Relaxed structures from a DFT study of a Ge dangling bond (backed by two Ge and one O) near the interface of Al2O3 on Ge(001)

They can include metastable forms and reference structures, such as a clean host or a free molecule. Learned potentials proposed many of the starting structures, and made any amorphous part.

A reaction's end (Al52Ge96H5O91, net moment 1 μB), relaxed in r2SCAN:
244
Lattice="11.3521 0 0 0 11.3521 0 0.9681 0.4424 29.8057" pbc="T T T"
Ge 5.065 10.2 0.04
O 8.534 8.73 0.097
Ge 2.827 1.722 0.164
Ge 4.389 4.316 0.485
Ge 7.49 1.374 0.712
Ge 10.668 4.752 0.812
Ge 1.08 6.517 0.824
Ge 7.472 7.429 0.87
Ge 9.891 9.704 0.895
Ge 0.438 2.872 1.941
Ge 5.94 2.904 1.907
Ge 3.514 11.309 1.949
Ge 3.085 5.765 2.01
Ge 8.872 5.776 2.126
Ge 0.229 8.435 2.096
Ge 5.821 8.79 2.085
Ge 8.792 0.05 2.236
Ge 1.735 10.064 3.28
Ge 10.309 1.55 3.425
Ge 7.328 4.35 3.382
Ge 4.505 7.213 3.415
Ge 4.616 1.512 3.477
Ge 1.778 4.256 3.472
Ge 10.19 7.177 3.639
Ge 7.371 9.968 3.589
Ge 0.344 0.097 4.822
Ge 8.793 2.942 4.82
Ge 5.946 5.785 4.832
Ge 3.088 8.638 4.818
Ge 6 0.11 4.933
Ge 3.183 2.902 4.911
Ge 0.338 5.712 4.892
Ge 8.801 8.606 5.014
Ge 1.745 1.488 6.298
Ge 7.424 1.533 6.314
Ge 10.226 4.332 6.268
Ge 4.573 4.362 6.293
Ge 1.708 7.2 6.283
Ge 7.356 7.161 6.327
Ge 4.531 10.03 6.264
Ge 10.268 10.061 6.302
Ge 8.847 0.12 7.722
Ge 0.291 2.921 7.685
Ge 5.988 2.951 7.715
Ge 3.144 5.786 7.691
Ge 8.821 5.754 7.701
Ge 0.293 8.61 7.712
Ge 5.945 8.624 7.698
Ge 3.153 11.43 7.716
Ge 4.569 1.515 9.13
Ge 10.25 1.534 9.139
Ge 7.422 4.347 9.121
Ge 1.709 4.361 9.104
Ge 4.544 7.209 9.109
Ge 10.217 7.189 9.135
Ge 1.718 10.027 9.105
Ge 7.39 10.042 9.111
Ge 3.097 2.908 10.526
Ge 6 5.801 10.475
Ge 3.113 8.614 10.511
Ge 8.79 8.618 10.543
Ge 11.687 11.466 10.512
Ge 8.819 2.936 10.55
Ge 11.659 5.782 10.553
Ge 6.015 11.483 10.56
Ge 4.567 4.372 11.822
Ge 4.517 10.053 11.885
Ge 10.236 10.089 11.887
Ge 1.693 1.498 12.016
Ge 7.445 1.539 12.023
Ge 10.26 4.322 11.96
Ge 1.706 7.248 11.977
Ge 7.354 7.191 11.965
Ge 5.94 3.023 13.308
Ge 3.184 5.759 13.254
Ge 8.835 5.759 13.324
Ge 5.877 8.65 13.31
Ge 11.63 8.746 13.352
Ge 3.149 11.412 13.399
Ge 8.959 11.489 13.417
Ge 11.562 2.846 13.463
Ge 1.808 4.299 14.637
Ge 7.359 10.077 14.605
Ge 4.658 1.477 14.727
Ge 10.198 7.287 14.68
Ge 7.453 4.314 14.77
Ge 4.476 7.192 14.752
Ge 1.642 10.142 14.915
Ge 10.132 1.605 15.141
Ge 11.769 5.865 15.827
Ge 6.463 0.489 15.977
Ge 6.266 6.051 15.979
Ge 8.57 8.565 16.018
Ge 3.114 2.782 16.093
Ge 2.779 8.352 16.142
Ge 7.957 2.465 16.344
Ge 0.571 0.432 16.559
O 7.469 7.234 16.672
O 1.491 7.058 16.819
H 11.045 5.176 16.998
O 1.771 1.904 17.082
O 6.373 3.148 17.364
O 9.117 9.489 17.37
H 5.961 11.515 17.37
O 3.579 9.124 17.459
O 3.578 3.55 17.636
O 5.774 5.851 17.71
O 8.71 2.337 18.035
O 11.704 11.01 18.086
O 6.48 9.16 18.179
Al 5.244 4.225 18.373
Al 6.604 7.35 18.521
Al 1.841 3.147 18.552
Al 0.991 6.767 18.575
Al 4.786 9.18 18.669
O 1.68 5.093 18.796
Al 7.045 2.42 18.947
O 11.412 3.061 18.969
Al 8.349 9.372 18.968
O 5.767 1.293 19.208
O 1.269 8.333 19.187
O 10.75 6.217 19.322
O 8.138 7.579 19.378
Al 11.694 9.785 19.375
Al 9.866 2.224 19.511
O 5.065 7.685 19.563
O 6.616 3.956 19.73
O 4.367 4.789 19.804
O 10.059 9.171 19.831
O 4.454 10.399 19.908
Al 11.198 4.584 20.014
O 7.707 10.659 20.023
O 2.49 3.018 20.209
Al 6.023 11.296 20.185
O 8.107 1.886 20.309
Al 2.708 4.932 20.309
Al 9.783 7.442 20.309
O 10.263 0.705 20.545
O 9.755 3.751 20.655
O 1.353 10.706 20.69
Al 5.613 4.449 21.112
O 2.952 6.586 21.054
Al 3.092 10.487 21.067
Al 4.516 7.51 21.245
Al 8.539 0.322 21.32
O 1.058 4.969 21.27
Al 11.619 0.455 21.642
Al 8.376 3.137 21.555
O 5.646 6.143 21.694
O 11.174 7.396 21.715
O 8.772 6.988 21.801
Al 2.71 2.414 21.86
Al 1.399 6.617 21.909
O 3.444 0.677 21.986
O 4.539 3.344 22.045
O 3.512 9.007 21.995
O 6.272 11.54 21.957
O 6.245 8.537 22.101
O 0.967 1.91 22.319
O 7.241 4.212 22.335
Al 7.068 7.003 22.264
O 8.787 1.691 22.535
O 8.499 10.361 22.669
Al 4.911 0.623 23.003
Al 10.031 7.129 23.035
Al 6.762 9.887 23.105
O 11.272 10.925 23.161
O 2.565 3.27 23.505
O 1.766 6.68 23.565
Al 4.282 3.504 23.788
Al 3.849 9.098 23.753
O 5.11 10.418 23.846
O 7.387 6.456 23.934
Al 0.892 2.7 24.049
Al 9.763 10.271 23.958
Al 7.106 4.615 24.079
Al 8.877 1.833 24.235
O 10.393 5.808 24.189
O 9.982 8.479 24.164
O 4.862 1.867 24.252
O 10.296 2.893 24.389
O 4.436 7.633 24.393
O 7.39 2.757 24.579
O 5.299 4.78 24.558
O 2.583 10.054 24.629
Al 1.044 10.961 24.577
Al 12.136 5.955 24.7
O 7.129 9.124 24.833
O 9.032 11.589 24.988
O 1.32 1.279 25.087
O 0.818 4.265 25.186
Al 9.987 4.412 25.341
Al 7.637 7.471 25.365
Al 4.865 6.372 25.456
O 8.194 4.738 25.623
O 11.21 10.089 25.581
Al 5.208 1.395 25.928
Al 10.688 8.295 25.921
O 11.994 7.05 26.078
O 6.6 11.707 26.154
Al 7.432 3.264 26.287
Al 6.425 9.952 26.285
O 3.73 0.628 26.404
O 9.033 7.653 26.412
Al 3.23 10.192 26.358
O 6.334 6.878 26.463
O 2.754 3.196 26.739
O 3.691 5.966 26.722
Al 8.416 11.664 26.734
Al 2.154 1.505 26.842
O 5.749 2.928 26.764
O 4.859 9.618 26.93
O 8.483 2.124 26.998
Al 12.193 3.867 26.968
O 10.387 4.031 27.026
O 2.703 8.58 26.979
O 1.699 11.01 27.222
Al 2.052 6.942 27.262
O 7.922 9.957 27.335
Al 11.284 10.573 27.445
O 11.931 2.201 27.526
O 10.003 11.74 27.571
Al 3.261 4.539 27.703
O 10.716 8.911 27.652
Al 10.14 2.262 27.81
H 5.61 2.708 27.78
O 1.603 5.217 27.82
Al 8.993 8.66 27.979
Al 6.411 6.826 28.277
Al 3.868 8.629 28.419
O 2.664 1.377 28.874
O 6.272 5.186 28.861
O 7.998 7.465 28.921
O 5.378 2.126 29.029
O 2.541 7.34 28.977
O 5.241 7.794 29.03
Al 2.14 11.066 28.999
H 6.161 1.559 29.287
H 11.003 4.982 29.257
O 11.785 10.788 29.315
O 3.824 4.022 29.373
O 3.329 9.959 29.432
O 9.632 2.566 29.476
O 7.363 0.655 29.667

A reaction's end (Al52Ge96H5O91, net moment 1 μB), relaxed in r2SCAN:
244
Lattice="11.3521 0 0 0 11.3521 0 0.9681 0.4424 29.8057" pbc="T T T"
O 8.466 8.804 0.044
O 1.993 9.418 0.027
Ge 2.083 2.032 0.548
Ge 4.35 4.3 0.493
Ge 4.977 10.679 0.595
Ge 7.465 1.459 0.725
Ge 10.458 4.801 0.81
Ge 7.412 7.49 0.783
Ge 9.814 9.743 0.887
Ge 0.909 6.45 0.961
Ge 0.218 2.964 1.925
Ge 5.923 2.978 1.919
Ge 3.234 0.37 1.998
Ge 2.98 5.701 2.031
Ge 5.757 8.764 1.977
Ge 8.739 5.875 2.115
Ge 0.158 8.484 2.102
Ge 8.717 0.075 2.238
Ge 1.679 10.109 3.291
Ge 7.26 4.428 3.401
Ge 4.376 7.249 3.37
Ge 10.224 1.545 3.453
Ge 4.588 1.646 3.538
Ge 1.653 4.259 3.505
Ge 10.091 7.25 3.643
Ge 7.242 10.012 3.553
Ge 0.292 0.12 4.834
Ge 8.722 2.98 4.805
Ge 5.857 5.857 4.814
Ge 3.002 8.668 4.81
Ge 5.908 0.146 4.934
Ge 0.224 5.751 4.886
Ge 3.093 2.953 4.954
Ge 8.677 8.657 4.997
Ge 1.672 1.513 6.327
Ge 7.353 1.57 6.303
Ge 4.488 4.436 6.296
Ge 10.141 4.36 6.278
Ge 1.628 7.227 6.272
Ge 7.268 7.204 6.335
Ge 4.449 10.055 6.266
Ge 10.175 10.101 6.288
Ge 8.771 0.156 7.716
Ge 5.904 2.988 7.691
Ge 11.569 2.956 7.694
Ge 3.057 5.825 7.699
Ge 8.739 5.785 7.699
Ge 11.556 8.634 7.687
Ge 5.868 8.662 7.706
Ge 3.082 11.451 7.729
Ge 4.505 1.546 9.127
Ge 10.182 1.557 9.14
Ge 1.646 4.388 9.113
Ge 7.343 4.371 9.115
Ge 4.47 7.24 9.113
Ge 10.149 7.214 9.132
Ge 1.636 10.043 9.099
Ge 7.326 10.074 9.113
Ge 3.029 2.925 10.522
Ge 8.752 2.961 10.543
Ge 5.929 5.825 10.472
Ge 3.041 8.64 10.511
Ge 8.726 8.64 10.537
Ge 11.619 11.487 10.513
Ge 5.953 0.16 10.555
Ge 11.595 5.807 10.551
Ge 4.506 4.386 11.818
Ge 4.46 10.075 11.879
Ge 10.177 10.103 11.89
Ge 1.638 1.516 12.018
Ge 7.391 1.557 12.021
Ge 10.203 4.34 11.954
Ge 7.299 7.211 11.959
Ge 1.651 7.265 11.98
Ge 5.894 3.046 13.3
Ge 3.131 5.771 13.256
Ge 8.78 5.774 13.314
Ge 5.823 8.664 13.302
Ge 11.584 8.764 13.355
Ge 3.099 11.43 13.394
Ge 8.902 11.5 13.42
Ge 11.507 2.863 13.46
Ge 1.762 4.308 14.641
Ge 7.307 10.081 14.612
Ge 4.626 1.489 14.711
Ge 4.447 7.194 14.749
Ge 10.159 7.288 14.67
Ge 7.425 4.313 14.765
Ge 1.618 10.146 14.918
Ge 10.109 1.603 15.142
Ge 11.728 5.875 15.835
Ge 6.422 0.501 15.98
Ge 6.242 6.049 15.977
Ge 8.543 8.567 16.007
Ge 3.093 2.791 16.081
Ge 2.765 8.357 16.139
Ge 7.956 2.455 16.332
Ge 0.565 0.434 16.558
O 7.451 7.231 16.674
O 1.465 7.064 16.819
H 11.013 5.195 17.015
O 1.775 1.895 17.082
O 6.382 3.144 17.364
O 3.591 9.122 17.446
O 9.126 9.475 17.356
H 5.882 11.516 17.357
O 3.579 3.547 17.631
O 5.767 5.846 17.711
O 8.732 2.351 18.025
O 11.714 11.009 18.087
O 6.502 9.161 18.188
Al 5.258 4.217 18.373
Al 6.622 7.344 18.516
Al 1.877 3.142 18.555
Al 1.013 6.776 18.578
Al 4.801 9.175 18.654
O 1.704 5.103 18.815
Al 7.079 2.437 18.944
O 11.448 3.076 18.955
Al 8.37 9.368 18.957
O 5.79 1.329 19.238
O 1.308 8.336 19.196
O 10.777 6.226 19.325
O 8.155 7.577 19.39
Al 11.726 9.786 19.372
Al 9.906 2.248 19.487
O 5.073 7.675 19.543
O 6.655 3.975 19.718
O 4.388 4.757 19.819
O 10.087 9.173 19.822
O 4.486 10.402 19.892
Al 11.247 4.598 20.008
O 7.745 10.683 19.994
O 2.514 3.008 20.22
Al 6.055 11.303 20.163
O 8.154 1.9 20.3
Al 2.734 4.934 20.324
Al 9.814 7.448 20.315
O 10.325 0.726 20.525
O 9.802 3.763 20.644
O 1.4 10.71 20.683
Al 5.654 4.424 21.112
O 2.999 6.584 21.079
Al 3.137 10.487 21.064
Al 4.572 7.504 21.238
Al 8.623 0.345 21.269
O 1.093 4.976 21.283
Al 8.432 3.147 21.55
Al 11.672 0.459 21.636
O 5.679 6.12 21.684
O 11.22 7.401 21.706
O 8.828 6.995 21.825
Al 2.769 2.397 21.865
Al 1.441 6.623 21.92
O 3.495 0.649 22.02
O 6.278 8.498 22.019
O 3.569 9.022 22.006
O 6.296 11.496 21.95
O 4.616 3.284 22.055
Al 7.114 6.964 22.246
O 1.02 1.897 22.339
O 7.296 4.226 22.314
O 8.848 1.699 22.525
O 8.587 10.359 22.569
Al 6.845 9.876 22.941
Al 4.967 0.605 23.043
Al 10.108 7.129 23.049
O 11.338 10.906 23.151
O 2.616 3.276 23.488
O 1.765 6.718 23.584
Al 4.333 3.474 23.797
Al 3.924 9.096 23.753
O 7.414 6.428 23.923
Al 9.799 10.262 23.898
O 5.234 10.38 23.874
Al 0.956 2.702 24.062
Al 7.148 4.592 24.071
Al 8.915 1.862 24.231
O 10.107 8.494 24.159
O 4.838 1.828 24.302
O 10.439 5.825 24.254
O 10.347 2.91 24.415
O 4.471 7.619 24.38
O 7.42 2.784 24.544
O 5.337 4.781 24.522
O 7.321 9.082 24.624
Al 1.104 10.937 24.563
Al 0.84 5.953 24.743
O 2.659 10.022 24.684
O 9.086 11.585 24.93
O 1.393 1.246 25.094
O 0.921 4.259 25.19
Al 7.705 7.439 25.34
Al 9.983 4.416 25.382
Al 4.939 6.36 25.425
O 11.318 10.088 25.616
O 8.2 4.737 25.652
Al 10.778 8.299 25.936
Al 6.604 10.077 25.887
O 6.665 0.467 26.039
Al 5.218 1.505 26.026
O 12.126 7.056 26.143
Al 7.351 3.263 26.304
O 6.367 6.935 26.439
O 9.102 7.647 26.377
Al 3.271 10.144 26.399
O 3.812 0.565 26.554
O 5.069 9.613 26.57
O 2.825 3.093 26.657
O 3.802 5.926 26.722
Al 8.461 11.727 26.675
Al 2.183 1.448 26.842
O 5.708 2.998 26.808
O 8.552 2.179 26.906
Al 0.949 3.842 26.961
O 10.49 4.056 27.041
O 7.959 9.998 27.14
O 2.883 8.586 27.201
Al 2.193 6.842 27.311
O 1.751 10.978 27.316
Al 11.296 10.597 27.449
O 10.026 0.429 27.527
O 11.99 2.187 27.549
H 5.245 9.863 27.525
Al 3.503 4.372 27.599
O 10.719 8.937 27.661
Al 10.172 2.296 27.785
O 1.811 5.096 27.839
Al 8.972 8.712 27.89
Al 6.297 6.965 28.252
H 4.795 11.615 28.457
O 7.918 7.569 28.841
O 5.253 10.816 28.765
O 6.142 5.351 28.891
Al 3.567 8.554 28.881
O 2.712 1.355 29.009
O 5.165 7.99 29.022
O 2.39 7.233 29.093
Al 2.052 11.097 29.124
H 10.976 5.067 29.178
O 3.98 3.822 29.315
O 11.677 10.902 29.329
O 9.595 2.591 29.44
O 7.297 0.745 29.741

A reaction's end (Al52Ge96H5O91, net moment 1 μB), relaxed in r2SCAN under constraints:
244
Lattice="11.3521 0 0 0 11.3521 0 0.9681 0.4424 29.8057" pbc="T T T"
O 6.553 0.148 0.08
O 8.506 8.786 0.065
Ge 2.103 2.036 0.547
Ge 4.387 4.277 0.47
Ge 5.053 10.729 0.637
Ge 7.564 1.462 0.775
Ge 10.505 4.821 0.797
Ge 7.446 7.477 0.799
Ge 0.963 6.477 0.917
Ge 9.848 9.738 0.897
Ge 0.252 2.98 1.927
Ge 5.952 2.96 1.911
Ge 3.271 0.392 2.01
Ge 3.024 5.706 1.994
Ge 5.773 8.747 1.967
Ge 8.78 5.866 2.118
Ge 0.193 8.48 2.107
Ge 8.803 0.083 2.284
Ge 1.723 10.105 3.291
Ge 7.296 4.414 3.396
Ge 4.408 7.235 3.365
Ge 10.296 1.557 3.484
Ge 1.697 4.276 3.49
Ge 7.273 10.016 3.538
Ge 4.626 1.655 3.557
Ge 10.129 7.243 3.645
Ge 0.35 0.119 4.85
Ge 8.758 2.976 4.812
Ge 5.893 5.848 4.809
Ge 3.039 8.658 4.808
Ge 5.944 0.141 4.937
Ge 0.263 5.75 4.886
Ge 3.123 2.967 4.955
Ge 8.709 8.661 4.987
Ge 1.717 1.519 6.339
Ge 7.384 1.567 6.307
Ge 4.521 4.44 6.301
Ge 10.174 4.362 6.28
Ge 1.658 7.227 6.275
Ge 7.302 7.203 6.327
Ge 4.48 10.05 6.264
Ge 10.207 10.103 6.285
Ge 8.799 0.152 7.718
Ge 5.931 2.985 7.693
Ge 11.597 2.954 7.697
Ge 3.085 5.825 7.703
Ge 8.768 5.785 7.698
Ge 11.581 8.633 7.687
Ge 5.897 8.656 7.703
Ge 3.119 11.448 7.734
Ge 4.534 1.545 9.133
Ge 10.205 1.557 9.142
Ge 1.671 4.387 9.115
Ge 7.368 4.372 9.113
Ge 4.495 7.241 9.115
Ge 10.172 7.214 9.133
Ge 1.66 10.045 9.097
Ge 7.351 10.07 9.113
Ge 3.05 2.92 10.524
Ge 8.771 2.959 10.544
Ge 5.95 5.822 10.473
Ge 3.061 8.639 10.51
Ge 8.746 8.637 10.54
Ge 11.64 11.484 10.513
Ge 11.614 5.804 10.552
Ge 5.977 11.507 10.558
Ge 4.524 4.384 11.819
Ge 4.476 10.074 11.88
Ge 10.193 10.102 11.89
Ge 1.654 1.513 12.02
Ge 7.408 1.555 12.024
Ge 10.219 4.339 11.956
Ge 7.314 7.208 11.961
Ge 1.666 7.263 11.98
Ge 5.905 3.039 13.303
Ge 3.143 5.768 13.255
Ge 8.793 5.77 13.317
Ge 5.834 8.66 13.303
Ge 11.594 8.759 13.355
Ge 3.11 11.424 13.396
Ge 8.917 11.499 13.421
Ge 11.518 2.857 13.46
Ge 1.77 4.304 14.637
Ge 7.317 10.079 14.608
Ge 4.631 1.485 14.716
Ge 10.166 7.289 14.674
Ge 7.431 4.311 14.768
Ge 4.45 7.195 14.75
Ge 1.622 10.144 14.917
Ge 10.11 1.606 15.146
Ge 11.733 5.869 15.83
Ge 6.426 0.493 15.979
Ge 6.241 6.046 15.975
Ge 8.543 8.565 16.011
Ge 3.091 2.785 16.083
Ge 2.76 8.351 16.142
Ge 7.945 2.454 16.339
Ge 0.559 0.429 16.555
O 7.449 7.228 16.671
O 1.466 7.056 16.819
H 11.015 5.185 17.006
O 1.765 1.893 17.08
O 6.367 3.136 17.364
O 9.111 9.478 17.362
H 5.899 11.51 17.361
O 3.575 9.121 17.452
O 3.568 3.544 17.631
O 5.762 5.841 17.707
O 8.711 2.339 18.03
O 11.702 11 18.082
O 6.486 9.156 18.182
Al 5.244 4.215 18.372
Al 6.607 7.341 18.513
Al 1.854 3.136 18.552
Al 0.993 6.764 18.576
Al 4.788 9.173 18.657
O 1.683 5.09 18.81
Al 7.054 2.424 18.948
O 11.425 3.062 18.958
Al 8.35 9.365 18.962
O 5.767 1.312 19.235
O 1.283 8.325 19.194
O 10.756 6.215 19.322
O 8.138 7.572 19.385
Al 11.704 9.778 19.368
Al 9.88 2.234 19.493
O 5.06 7.672 19.543
O 6.631 3.963 19.721
O 4.371 4.762 19.813
O 10.066 9.167 19.824
O 4.466 10.394 19.899
Al 11.22 4.585 20.009
O 7.716 10.669 20.008
O 2.497 3.003 20.213
Al 6.03 11.298 20.181
O 8.124 1.888 20.305
Al 2.715 4.922 20.319
Al 9.791 7.439 20.311
O 10.29 0.709 20.523
O 9.776 3.751 20.646
O 1.376 10.703 20.676
Al 5.629 4.423 21.113
O 2.972 6.574 21.07
Al 3.112 10.479 21.063
Al 4.542 7.495 21.231
Al 8.587 0.33 21.285
O 1.069 4.965 21.28
Al 11.644 0.45 21.625
Al 8.403 3.137 21.552
O 5.655 6.12 21.685
O 11.191 7.39 21.706
O 8.796 6.984 21.815
Al 2.744 2.392 21.86
Al 1.414 6.616 21.912
O 3.464 0.645 22.017
O 4.58 3.295 22.05
O 6.251 8.5 22.049
O 3.534 9.001 21.993
O 6.265 11.494 21.966
O 0.986 1.897 22.317
O 7.269 4.218 22.32
Al 7.086 6.967 22.252
O 8.822 1.689 22.526
O 8.539 10.351 22.603
Al 10.069 7.119 23.042
Al 6.795 9.876 22.994
Al 4.929 0.599 23.053
O 11.302 10.889 23.132
O 2.589 3.259 23.486
O 1.747 6.711 23.576
Al 3.879 9.08 23.741
Al 4.309 3.469 23.798
O 7.398 6.429 23.928
Al 9.773 10.257 23.91
O 5.166 10.371 23.873
Al 0.914 2.702 24.034
Al 7.129 4.586 24.079
Al 8.893 1.854 24.23
O 10.409 5.814 24.24
O 10.053 8.48 24.159
O 4.843 1.836 24.295
O 10.319 2.91 24.403
O 4.454 7.634 24.415
O 5.317 4.782 24.516
Al 1.068 10.917 24.539
O 7.412 2.782 24.559
Al 0.809 5.942 24.722
O 7.243 9.087 24.694
O 2.611 10.004 24.658
O 9.086 11.589 24.944
O 1.332 1.235 25.05
O 0.89 4.253 25.176
Al 7.685 7.441 25.347
Al 9.96 4.41 25.381
Al 4.925 6.353 25.43
O 11.278 10.073 25.596
O 8.179 4.736 25.665
Al 10.751 8.283 25.93
O 6.656 0.438 26.012
Al 5.205 1.482 26.032
Al 6.554 10.039 26.014
O 12.082 7.026 26.132
Al 7.33 3.258 26.319
O 3.739 0.578 26.436
O 6.351 6.937 26.45
O 9.078 7.651 26.388
Al 3.245 10.141 26.374
O 2.792 3.093 26.625
Al 2.144 1.443 26.745
O 3.794 5.897 26.716
Al 8.444 11.72 26.679
O 5.676 2.996 26.795
O 5.023 9.749 26.821
O 8.519 2.169 26.946
Al 0.937 3.834 26.949
O 10.476 4.042 27.037
O 2.881 8.523 27.079
O 7.947 10.001 27.203
Al 2.169 6.818 27.278
O 1.729 10.971 27.275
Al 11.284 10.585 27.435
O 10.019 0.419 27.53
O 11.983 2.17 27.521
Al 3.499 4.344 27.581
H 5.179 10.408 27.639
O 10.72 8.926 27.655
Al 10.167 2.285 27.781
O 1.802 5.082 27.839
Al 8.979 8.708 27.91
Al 6.344 6.922 28.261
O 5.339 11.405 28.603
H 4.473 0.481 28.703
Al 3.65 8.528 28.725
O 6.218 5.296 28.879
O 7.954 7.545 28.861
O 2.727 1.356 29.014
O 2.394 7.284 29.043
O 5.194 7.903 29.051
Al 2.077 11.093 29.068
H 10.992 5.066 29.179
O 3.994 3.817 29.302
O 11.717 10.859 29.323
O 9.658 2.59 29.454
O 3.176 9.931 29.607
